Relaxed structures: Hg0.25Zn0.125Cd0.625S/InP on InP(110)

Each layer is strained to the substrate's lattice, and an alloy is one quasirandom cell.

Bulk Hg0.25Zn0.125Cd0.625S, strained in its (110) plane (10 Cd, 4 Hg, 16 S and 2 Zn atoms), relaxed in r2SCAN+rVV10:
32
Lattice="8.3226 0 0 0 11.77 0 0 0 8.1072" pbc="T T T"
Cd 4.137 0.036 1.047
S 6.24 4.392 1.018
Cd 0.026 5.829 1.031
Cd 4.145 5.826 1.029
S 2.098 10.306 1.012
S 6.22 10.342 1.016
Hg 0.016 0.003 1.064
S 2.095 4.304 1.148
S 0.127 1.617 3.05
S 0 7.42 3.033
S 4.164 7.369 3.04
S 4.038 1.497 3.149
Zn 2.106 2.899 3.054
Cd 6.216 2.868 3.055
Cd 2.103 8.843 3.073
Cd 6.222 8.853 3.068
S 2.102 4.314 4.938
Zn 4.13 0.055 5.034
S 6.09 10.459 5.046
Hg 0.011 11.743 5.034
S 6.23 4.41 5.064
Hg 0.036 5.827 5.051
Cd 4.14 5.835 5.051
S 2.223 10.423 5.063
S 4.177 1.371 6.98
S 8.313 1.492 7.096
Hg 2.119 2.902 7.091
Cd 6.213 2.891 7.081
S 4.151 7.34 7.092
S 8.321 7.389 7.098
Cd 2.096 8.838 7.056
Cd 6.213 8.856 7.052

A superlattice of the two layers (20 Cd, 8 Hg, 32 In, 32 P, 32 S and 4 Zn atoms), relaxed in r2SCAN:
128
Lattice="8.3226 0 0 0 11.77 0 0 0 32.8596" pbc="T T T"
Hg 0.023 0.116 0.793
Cd 4.143 0.008 1.011
S 6.244 4.326 1.017
Cd 0.039 5.818 0.992
Cd 4.133 5.816 0.952
S 2.077 10.249 0.988
S 6.249 10.283 1.012
S 2.093 4.222 1.153
S 0.13 1.48 3.021
Cd 6.226 2.737 3.041
S 4.162 7.269 3.042
Cd 2.103 8.75 3.047
Zn 2.102 2.768 3.063
S 0.002 7.324 3.061
Cd 6.222 8.753 3.054
S 4.042 1.381 3.18
S 2.105 4.205 4.927
S 6.23 4.3 5.038
S 6.09 10.345 5.04
Hg 0.01 11.636 5.015
Hg 0.039 5.716 5.064
Cd 4.142 5.733 5.051
S 2.222 10.311 5.051
Zn 4.131 11.709 5.053
S 4.179 1.263 6.991
Cd 6.214 8.747 7.048
S 8.31 1.379 7.087
Hg 2.113 2.792 7.083
Cd 6.215 2.792 7.067
S 4.15 7.229 7.099
S 0 7.28 7.107
Cd 2.095 8.734 7.05
S 6.24 4.286 9.12
Cd 0.027 5.728 9.15
Cd 4.142 5.722 9.149
S 2.095 10.198 9.118
S 6.222 10.231 9.119
S 2.093 4.193 9.25
Hg 0.013 11.677 9.175
Cd 4.138 11.696 9.161
S 0.125 1.505 11.174
Zn 2.108 2.786 11.155
Cd 6.216 2.765 11.156
S 0 7.309 11.162
S 4.164 7.258 11.171
Cd 2.103 8.736 11.18
Cd 6.222 8.747 11.171
S 4.04 1.389 11.261
S 2.11 4.179 13.039
Hg 0.051 5.675 13.147
S 6.093 10.375 13.134
Zn 4.127 11.721 13.146
S 6.229 4.285 13.181
Cd 4.137 5.708 13.17
S 2.226 10.318 13.169
Hg 0.022 11.646 13.17
S 4.155 1.306 15.092
S 0.011 1.418 15.247
S 4.154 7.291 15.19
S 8.316 7.336 15.162
Cd 6.213 8.862 15.21
Cd 6.211 2.857 15.283
Cd 2.094 8.845 15.262
Hg 2.134 2.99 15.376
P 6.234 4.466 17.235
In 4.159 0.009 17.287
In 8.317 0.021 17.339
P 2.079 4.527 17.287
In 4.186 5.934 17.33
In 8.288 5.938 17.285
P 2.072 10.362 17.27
P 6.243 10.351 17.25
P 4.163 1.579 19.299
P 8.314 1.582 19.343
In 6.239 3.062 19.344
P 4.16 7.467 19.349
P 8.318 7.454 19.329
In 6.242 8.937 19.346
In 2.077 3.041 19.354
In 2.075 8.932 19.35
In 4.159 0.106 21.393
In 8.32 0.102 21.418
P 2.079 4.513 21.433
P 6.238 4.515 21.431
In 4.159 5.984 21.422
In 8.319 5.983 21.414
P 2.078 10.402 21.429
P 6.239 10.402 21.428
P 4.159 1.569 23.484
P 8.321 1.576 23.492
In 2.081 3.041 23.512
In 6.238 3.04 23.503
P 4.159 7.459 23.496
P 8.322 7.457 23.493
In 2.079 8.929 23.504
In 6.24 8.929 23.505
In -0.001 0.101 25.562
In 4.16 0.102 25.569
P 2.08 4.51 25.594
P 6.24 4.514 25.578
In 0 5.983 25.573
In 4.159 5.982 25.57
P 2.079 10.403 25.578
P 6.241 10.402 25.584
P 0 1.572 27.634
P 0.001 7.456 27.65
P 4.16 7.461 27.638
P 4.162 1.563 27.658
In 2.084 3.041 27.681
In 6.239 3.039 27.653
In 2.081 8.929 27.653
In 6.242 8.926 27.662
In 4.166 0.096 29.746
In 8.321 0.076 29.69
P 6.238 4.535 29.718
In 0.001 6.001 29.742
In 4.162 6.01 29.725
P 2.085 10.391 29.741
P 2.086 4.529 29.76
P 6.24 10.38 29.759
P 8.322 1.601 31.713
In 6.212 2.994 31.728
P 4.168 1.523 31.844
In 2.115 2.983 31.781
P 4.159 7.398 31.839
In 2.079 8.834 31.753
In 6.247 8.835 31.79
P 0.006 7.39 31.859
